Relaxed structures: amorphous Sn49In29Al22 oxide

A learned potential made each cell by melting and quenching, and DFT then relaxed it at 0 K.

A cell of the glass, with its volume free (Al8In10O63Sn18), relaxed in r2SCAN+rVV10:
99
Lattice="10.6352 0 0 0 10.6352 0 0 0 10.6352" pbc="T T T"
O 0.073 4.722 0.028
O 2.769 3.259 0.109
O 8.534 10.493 0.186
O 5.809 1.901 0.379
Al 3.52 8.91 0.67
O 3.539 0.045 0.944
Sn 1.035 6.523 1.058
Sn 9.557 3.235 1.237
O 6.396 6.704 1.179
O 0.119 1.5 1.255
O 8.062 4.605 1.419
Al 1.839 0.686 1.49
Al 8.303 6.355 1.574
O 2.297 7.95 1.55
Sn 5.331 0.426 1.72
O 4.693 4.484 1.729
Al 3.053 3.741 1.963
O 4.726 8.605 1.954
O 1.884 5.091 2.105
Sn 8.783 0.089 2.192
O 8.192 2.024 2.213
O 10.088 6.39 2.303
O 9.199 8.804 2.335
O 2.636 2.04 2.374
In 6.554 3.62 2.585
O 6.877 10.277 2.752
O 1.624 10.21 2.883
O 5.337 2.074 2.978
Sn 5.614 7.096 3.031
O 10.328 3.356 3.126
O 7.718 6.713 3.349
In 3.101 8.803 3.461
O 4.435 10.608 3.704
In 0.539 5.002 3.827
O 9.785 0.418 3.923
O 3.254 3.847 3.879
O 3.76 6.883 3.872
Sn 9.286 7.877 4.056
Sn 3.677 1.881 4.175
O 5.798 5.364 4.181
O 7.788 3.854 4.322
Al 6.13 10.319 4.407
O 5.933 8.478 4.509
In 9.067 2.28 4.563
Sn 0.877 10.343 4.717
Al 7.663 5.503 4.808
O 0.42 8.316 4.805
O 7.266 0.998 5.049
O 9.527 6.023 5.013
Sn 3.861 5.271 5.087
O 1.923 1.473 5.186
O 1.819 5.511 5.354
O 2.649 9.471 5.369
O 8.245 8.933 5.574
O 4.617 2.478 5.837
O 5.398 10.326 6.176
O 10.241 2.775 6.287
O 7.037 6.303 6.329
In 0.661 6.785 6.444
O 0.044 0.068 6.507
Sn 6.399 8.244 6.472
Sn 6.23 1.623 6.619
Al 3.715 9.738 6.718
O 7.164 3.367 7.026
O 4.384 5.563 6.996
Sn 1.314 1.705 7.095
O 4.533 8.221 7.183
Sn 9.097 9.626 7.316
O 9.714 7.594 7.511
O 2.115 7.678 7.64
Sn 6.312 5.061 7.812
O 2.577 10.62 7.835
O 8.16 0.809 7.926
O 2.713 2.976 7.967
In 9.108 3.217 8.013
O 0.346 5.147 8.034
O 7.355 8.824 8.146
Al 3.737 7.013 8.318
O 5.553 1.186 8.451
O 8.235 5.088 8.618
O 0.391 2.344 8.818
O 10.347 9.715 8.836
O 5.586 6.699 9.045
Sn 1.612 9.075 9.035
Sn 9.694 6.363 9.107
O 5.506 3.987 9.273
Sn 1.655 4.174 9.274
In 4.207 2.347 9.49
O 3.022 5.731 9.533
O 3.479 8.385 9.664
Sn 7.119 0.935 9.778
In 10.275 0.763 10.001
O 8.679 2.448 10.036
O 0.62 7.385 9.974
In 6.81 8.163 10.12
In 4.893 5.432 10.621
O 8.578 7.122 10.597
O 5.996 9.969 10.581
O 1.407 10.344 10.606

A cell of the glass, with its volume free (Al8In10O61Sn17), relaxed in r2SCAN+rVV10:
96
Lattice="10.6266 0 0 0 10.6266 0 0 0 10.6266" pbc="T T T"
In 8.576 0.87 0.203
O 1.749 2.734 0.199
O 6.917 9.855 0.181
O 6.265 7.218 0.531
Sn 8.129 8.253 0.631
O 0.038 4.577 0.771
O 8.972 6.476 0.935
Sn 4.27 6.732 0.891
O 9.494 9.688 1.003
O 4.535 10.421 1.021
O 1.122 7.436 1.14
O 1.701 0.162 1.21
Al 5.216 3.505 1.221
O 7.013 3.937 1.333
O 9.717 2.021 1.768
Sn 0.813 2.974 1.936
O 4.58 5.069 1.921
O 7.31 1.196 1.959
Sn 10.573 6.109 2.202
In 0.53 9.313 2.194
Sn 3.264 0.693 2.337
In 6.153 10.173 2.357
O 4.44 2.428 2.466
O 4.049 7.629 2.637
O 7.529 8.678 2.619
Sn 7.489 4.331 3.224
O 1.001 4.54 3.202
O 1.945 1.994 3.333
Sn 8.633 1.154 3.41
O 9.188 5.307 3.484
O 6.61 6.078 3.459
Al 4.872 6.279 3.535
O 10.622 7.719 3.498
O 2.062 9.928 3.661
O 4.58 10.492 3.674
O 10.226 0.091 3.789
O 8.623 2.93 4.234
In 3.81 3.213 4.327
O 3.724 5.321 4.345
In 7.442 7.771 4.442
Sn 3.604 8.896 4.445
O 7.308 0.14 4.582
O 6.035 3.686 4.613
O 5.22 7.687 4.753
Sn 1.033 0.617 5.074
In 10.259 4.2 5.064
O 2.371 7.496 5.16
Sn 0.351 7.636 5.538
O 2.849 1.203 5.643
O 9.003 7.089 5.552
Al 2.627 5.688 5.661
O 0.847 5.672 5.826
O 2.84 3.87 6.046
O 0.399 2.386 6.057
O 0.611 9.588 6.207
Sn 6.829 4.153 6.4
O 4.046 9.502 6.389
O 7.148 8.709 6.485
Sn 7.168 0.094 6.581
O 6.717 6.182 6.625
O 8.798 4.204 6.674
In 5.108 7.697 6.831
O 7.043 2.141 6.947
Al 2.293 2.481 6.998
O 9.076 0.294 7.094
O 3.562 6.26 7.128
Al 3.421 0.278 7.3
O 4.15 1.898 7.537
Sn 8.38 7.122 7.519
O 10.387 7.585 7.568
O 1.723 0.917 7.786
In 9.401 2.332 7.811
O 5.506 4.109 7.92
Sn 10.236 9.581 8.212
O 6.159 0.159 8.39
O 2.138 3.569 8.453
Sn 3.631 4.837 8.474
Sn 5.794 2.182 8.696
O 5.718 7.945 8.756
O 3.56 10.394 9.022
O 10.144 3.808 9.074
O 7.767 5.817 9.064
O 8.586 8.514 9.095
O 10.153 0.733 9.379
O 1.105 9.053 9.417
O 7.778 2.458 9.562
Al 6.242 6.474 9.557
O 2.002 5.783 9.709
In 1.72 0.635 9.843
Al 1.076 4.159 9.83
O 4.805 5.535 9.913
Sn 5.115 9.581 9.853
Al 1.757 7.568 10.105
O 4.86 2.748 10.337
O 3.475 8.063 10.343
In 8.639 4.423 10.435

A cell of the glass, with its volume free (Al8In10O61Sn17), relaxed in r2SCAN+rVV10:
96
Lattice="10.5768 0 0 0 10.5768 0 0 0 10.5768" pbc="T T T"
O 1.013 10.067 0.038
O 6.053 9.15 0.093
O 6.636 3.831 0.27
O 8.591 7.17 0.387
O 1.802 4.585 0.533
Sn 3.84 1.324 0.689
O 10.333 2.783 0.736
In 5.252 7.354 0.976
In 10.089 0.69 1.094
Sn 2.354 8.924 1.101
O 4.236 5.428 1.226
O 7.85 1.444 1.305
In 10.255 6.808 1.598
Al 5.558 4.321 1.677
O 9.042 4.853 1.683
O 8.963 9.523 1.69
O 4.192 2.94 1.832
O 3.382 10.475 1.976
O 6.711 5.861 2.152
Al 10.375 3.722 2.307
Sn 2.724 4.478 2.308
O 0.977 8.252 2.338
O 3.772 7.993 2.381
Sn 7.376 10.514 2.501
O 6.479 8.688 2.625
O 1.402 3.009 2.765
O 0.668 0.406 2.892
O 6.464 3.441 2.933
O 0.825 5.407 2.989
Al 7.891 4.429 3.15
O 5.643 0.49 3.385
O 9.346 7.173 3.502
O 9.215 3.284 3.625
Sn 4.617 9.3 3.604
In 10.209 9.282 3.697
O 3.99 4.69 3.84
O 8.755 0.354 3.874
Al 1.45 1.64 3.856
Sn 7.303 7.22 3.87
In 5.056 2.497 4.073
O 3.122 1.644 4.364
O 5.368 7.436 4.466
O 7.614 5.347 4.691
Al 4.13 6.232 4.669
Sn 0.67 6.374 4.848
O 2.588 7.02 4.84
O 7.863 8.8 4.994
Sn 8.944 1.828 5.149
O 0.412 1.834 5.299
O 3.718 9.651 5.316
O 6.937 2.082 5.422
O 0.431 8.345 5.431
O 1.672 4.618 5.795
O 4.624 2.969 6.149
In 3.383 0.948 6.292
O 4.45 5.769 6.325
O 9.961 5.915 6.364
O 9.016 3.268 6.641
In 2.54 8.353 6.554
Sn 8.141 5.134 6.723
O 8.923 0.417 6.803
In 0.514 3.269 6.95
Sn 8.278 8.934 6.865
Sn 3.274 4.263 6.968
O 7.228 6.952 7.039
Sn 6.263 2.412 7.258
O 1.987 10.26 7.312
O 2.455 2.456 7.492
O 5.088 0.784 7.569
O 6.454 4.411 7.587
O 1.877 6.896 7.879
O 4.531 8.224 7.864
Sn 5.469 6.41 7.954
O 9.475 8.403 8.321
O 7.093 9.602 8.3
Al 9.066 1.152 8.412
In 10.426 6.579 8.405
O 0.12 1.899 8.677
O 1.021 4.472 8.736
O 3.918 5.081 8.738
O 7.599 2.111 8.792
O 8.826 5.204 8.79
Sn 5.218 9.832 8.944
Sn 1.678 0.534 9.031
Sn 2.407 6.032 9.721
O 9.119 0.206 9.843
O 6.199 6.448 9.826
O 3.464 10.374 9.805
Al 0.954 3.3 10.099
In 8.193 8.977 10.112
O 5.524 1.299 10.273
O 2.26 2.066 10.259
O 0.687 6.899 10.342
O 3.347 7.669 10.427
Al 7.031 2.126 10.503
Sn 7.825 5.423 10.512

A cell of the glass, with its volume free (Al8In10O61Sn17), relaxed in r2SCAN+rVV10:
96
Lattice="10.5545 0 0 0 10.5545 0 0 0 10.5545" pbc="T T T"
Al 1.003 10.474 0.065
O 3.323 3.673 0.284
O 0.185 7.314 0.347
O 2.171 8.968 0.308
O 7.512 8.041 0.682
O 0.397 4.041 0.833
O 4.96 5.651 0.836
Sn 3.929 7.48 0.944
In 6.098 9.706 0.895
O 1.71 1.156 1.201
O 5.71 2.826 1.187
O 4.458 0.493 1.291
O 10.438 9.645 1.357
O 8.363 2.578 1.632
O 8.985 5.445 1.714
Al 1.129 8.29 1.906
O 2.351 6.916 1.984
Sn 4.438 4.207 2.108
O 7.36 0.165 2.213
O 4.917 8.55 2.323
In 8.166 7.178 2.469
Sn 3.027 0.686 2.58
Sn 9.734 3.708 2.577
Sn 6.772 1.99 2.831
O 3.337 2.726 2.927
In 9.345 0.02 3.05
O 2.129 9.512 3.051
O 10.456 1.822 3.224
O 0.314 7.167 3.261
O 6.528 6.444 3.423
O 0.815 4.139 3.678
O 3.693 5.227 3.686
Sn 1.849 5.934 3.738
O 8.83 8.665 3.701
O 5.686 3.554 3.771
O 5.173 1.048 3.911
O 8.454 3.806 4.207
In 5.21 7.899 4.268
O 2.489 1.193 4.528
Al 4.222 2.491 4.494
O 7.647 1.204 4.629
Al 1.05 2.415 4.572
O 2.943 7.585 4.752
In 6.746 5.088 4.932
Al 5.972 0.079 5.237
In 10.053 7.625 5.171
O 0.47 9.504 5.208
Sn 2.436 9.689 5.207
O 4.386 9.643 5.346
O 6.778 9.058 5.364
O 10.463 1.604 5.745
O 1.089 6.152 5.758
Sn 8.681 2.5 5.865
O 1.839 3.357 5.896
O 5.286 6.526 5.936
O 8.045 6.473 6.147
O 4.402 2.664 6.212
Sn 3.414 6.736 6.516
O 6.979 3.66 6.555
Al 7.607 8.153 6.604
O 6.003 0.85 6.83
O 9.565 4.092 6.837
O 9.299 8.68 6.866
O 1.913 0.188 6.987
Sn 10.456 10.409 6.994
Sn 0.917 4.666 7.151
O 8.737 0.846 7.379
In 2.725 2.08 7.401
Al 5.807 2.581 7.385
O 2.493 8.158 7.506
O 3.11 5.154 7.624
In 7.986 5.116 7.906
O 6.959 8.597 8.201
Sn 7.039 0.12 8.379
O 1.397 3.34 8.54
O 0.46 6.038 8.642
O 4.684 3.156 8.7
O 6.974 2.173 8.809
O 6.038 5.809 8.811
O 0.349 9.463 9.038
Sn 1.551 7.73 9.22
O 8.458 6.748 9.335
O 2.82 1.322 9.44
Sn 4.244 5.026 9.398
O 8.852 4.092 9.525
O 5.471 0.148 9.606
Al 6.685 7.339 9.573
O 3.001 6.528 9.915
O 0.029 1.355 9.971
In 8.626 2.106 10.121
O 8.144 10.507 10.054
O 5.214 8.146 10.165
In 9.22 8.745 10.209
Sn 4.618 1.799 10.287
Sn 1.52 2.696 10.408
Sn 9.876 5.539 10.4

A cell of the glass, with its volume free (Al8In10O61Sn17), relaxed in r2SCAN+rVV10:
96
Lattice="10.6716 0 0 0 10.6716 0 0 0 10.6716" pbc="T T T"
O 0.879 7.321 0.002
Al 10.207 8.596 0.274
O 8.76 9.857 0.27
O 4.251 0.601 0.369
O 4.962 3.473 0.535
O 6.313 7.942 0.506
O 9.957 2.244 0.712
In 1.924 5.688 0.898
O 7.115 5.069 0.964
O 4.007 6.126 1.034
Sn 9.027 4.007 1.173
Sn 3.576 9.832 1.579
O 1.582 10.032 1.63
In 0.859 1.292 1.667
Sn 7.536 6.919 1.721
O 6.759 0.074 1.82
O 2.624 2.593 1.846
O 10.098 8.649 2.05
O 0.216 4.238 2.251
In 4.986 4.633 2.315
O 9.129 5.926 2.283
Sn 8.52 10.045 2.283
O 1.442 6.506 2.658
O 3.263 8.374 2.855
Al 5.791 0.882 2.969
O 8.641 3.267 2.984
O 4.136 0.414 3.109
O 9.867 0.539 3.084
O 5.786 2.671 3.147
O 6.222 6.177 3.195
O 7.636 8.381 3.208
Sn 1.218 8.509 3.152
Al 10.621 5.833 3.3
Al 10.349 3.246 3.698
O 0.968 2.027 3.886
In 3.142 2.337 3.864
O 3.622 4.487 3.883
O 6.978 0.689 4.393
Sn 7.411 2.671 4.387
O 10.649 7.328 4.401
O 1.382 10.019 4.499
Al 0.054 0.562 4.725
Sn 6.828 7.272 4.74
O 10.601 4.646 4.753
O 9.316 2.297 5.112
In 3.583 5.933 5.388
O 3.701 1.35 5.618
O 6.463 3.834 5.603
O 9.504 10.178 5.64
O 8.268 6.436 5.793
O 3.781 8.028 5.83
O 6.366 8.904 5.833
In 2.91 10.029 5.981
Sn 7.634 10.37 6.116
In 10.444 6.273 6.168
O 5.679 6.418 6.263
O 0.656 1.196 6.398
O 1.85 5.98 6.624
Sn 10.334 2.932 6.717
O 3.862 4.21 6.784
O 6.85 1.265 6.994
In 4.884 2.403 6.951
Sn 7.22 5.081 6.977
Al 5.089 8.317 7.024
O 9.203 4.485 7.211
O 1.391 9.182 7.209
O 4.33 9.868 7.654
In 10.417 10.424 7.719
O 1.096 3.618 7.889
O 8.351 9.733 8.003
O 6.485 3.37 8.168
Sn 2.693 4.93 8.178
O 10.355 6.9 8.16
O 9.503 1.765 8.335
O 5.919 7.998 8.602
O 4.201 1.722 8.824
Sn 1.322 7.995 8.786
Sn 7.531 1.628 8.892
O 7.568 5.703 8.863
O 2.937 6.866 8.884
O 4.862 5.406 9.104
Al 9.256 6.085 9.278
Al 4.542 10.621 9.317
O 6.379 0.068 9.508
O 0.223 9.499 9.552
In 0.314 2.926 9.707
Sn 7.411 8.972 9.678
Sn 6.286 4.317 9.946
O 2.284 4.22 10.081
Sn 4.649 7.174 10.091
O 1.65 1.455 10.227
O 9.947 4.772 10.208
O 3.868 9.023 10.302
O 7.661 2.881 10.438
O 8.812 7.437 10.4
Sn 3.387 2.377 10.649
